Relaxed crystal structures

WO3 (P21/c), relaxed in r2SCAN+U:
{"group": "P2_1/c", "cell": {"a": 7.354, "b": 7.529, "c": 10.588, "beta": 133.2}, "sites": [["W", "4e", 0.0332, 0.0278, 0.28], ["W", "4e", 0.4703, 0.5229, 0.7174], ["O", "4e", 0.0217, 0.2415, 0.7327], ["O", "4e", 0.2128, 0.0146, 0.9952], ["O", "4e", 0.2232, 0.0363, 0.5056], ["O", "4e", 0.2792, 0.5351, 0.2796], ["O", "4e", 0.2812, 0.5346, 0.7815], ["O", "4e", 0.5012, 0.7413, 0.2185]]}

W11MoO36 (Pmmm), relaxed in r2SCAN+U:
{"group": "Pmmm", "cell": {"a": 3.797, "b": 7.383, "c": 25.567}, "sites": [["W", "1a", 0, 0, 0], ["W", "2r", 0, 0.5, 0.2501], ["W", "4u", 0, 0.2501, 0.3751], ["W", "4u", 0, 0.25, 0.125], ["Mo", "1c", 0, 0, 0.5], ["O", "1b", 0.5, 0, 0], ["O", "1d", 0.5, 0, 0.5], ["O", "2q", 0, 0, 0.143], ["O", "2q", 0, 0, 0.3572], ["O", "2r", 0, 0.5, 0.1071], ["O", "2r", 0, 0.5, 0.3932], ["O", "2t", 0.5, 0.5, 0.2501], ["O", "4u", 0, 0.1781, 0.4465], ["O", "4u", 0, 0.1788, 0.0536], ["O", "4u", 0, 0.3212, 0.1965], ["O", "4u", 0, 0.3211, 0.3036], ["O", "4v", 0.5, 0.2502, 0.3752], ["O", "4v", 0.5, 0.25, 0.125]]}

W4MoO12 (P1), relaxed in r2SCAN+U:
{"group": "P1", "cell": {"a": 6.496, "b": 6.518, "c": 10.593, "alpha": 87.97, "beta": 87.74, "gamma": 71.73}, "sites": [["W", "1a", 0, 0, 0], ["W", "1a", 0.003, 0.0244, 0.4814], ["W", "1a", 0.2497, 0.2457, 0.7493], ["W", "1a", 0.2733, 0.2625, 0.2377], ["W", "1a", 0.4897, 0.5136, 0.5048], ["W", "1a", 0.5047, 0.5158, 0.9813], ["W", "1a", 0.7503, 0.7451, 0.2486], ["W", "1a", 0.7715, 0.763, 0.7377], ["Mo", "1a", 0.5021, 0.0166, 0.4929], ["Mo", "1a", 0.9977, 0.5012, 0.9987], ["O", "1a", 0.0303, 0.5322, 0.1941], ["O", "1a", 0.0434, 0.1699, 0.3406], ["O", "1a", 0.1429, 0.188, 0.0856], ["O", "1a", 0.1521, 0.0443, 0.8507], ["O", "1a", 0.1786, 0.1524, 0.5862], ["O", "1a", 0.2094, 0.7031, 0.0229], ["O", "1a", 0.295, 0.8073, 0.4662], ["O", "1a", 0.3248, 0.3578, 0.9062], ["O", "1a", 0.3472, 0.4654, 0.6467], ["O", "1a", 0.3584, 0.3303, 0.4051], ["O", "1a", 0.4667, 0.353, 0.1444], ["O", "1a", 0.4748, 0.9817, 0.2966], ["O", "1a", 0.5284, 0.0421, 0.7114], ["O", "1a", 0.5489, 0.6569, 0.8383], ["O", "1a", 0.6384, 0.6997, 0.5832], ["O", "1a", 0.6538, 0.553, 0.3452], ["O", "1a", 0.6811, 0.648, 0.0839], ["O", "1a", 0.7038, 0.2123, 0.5239], ["O", "1a", 0.8015, 0.3004, 0.9675], ["O", "1a", 0.8179, 0.8703, 0.4077], ["O", "1a", 0.8491, 0.9563, 0.1485], ["O", "1a", 0.863, 0.814, 0.9059], ["O", "1a", 0.9613, 0.8576, 0.6449], ["O", "1a", 0.9775, 0.4699, 0.7792]]}
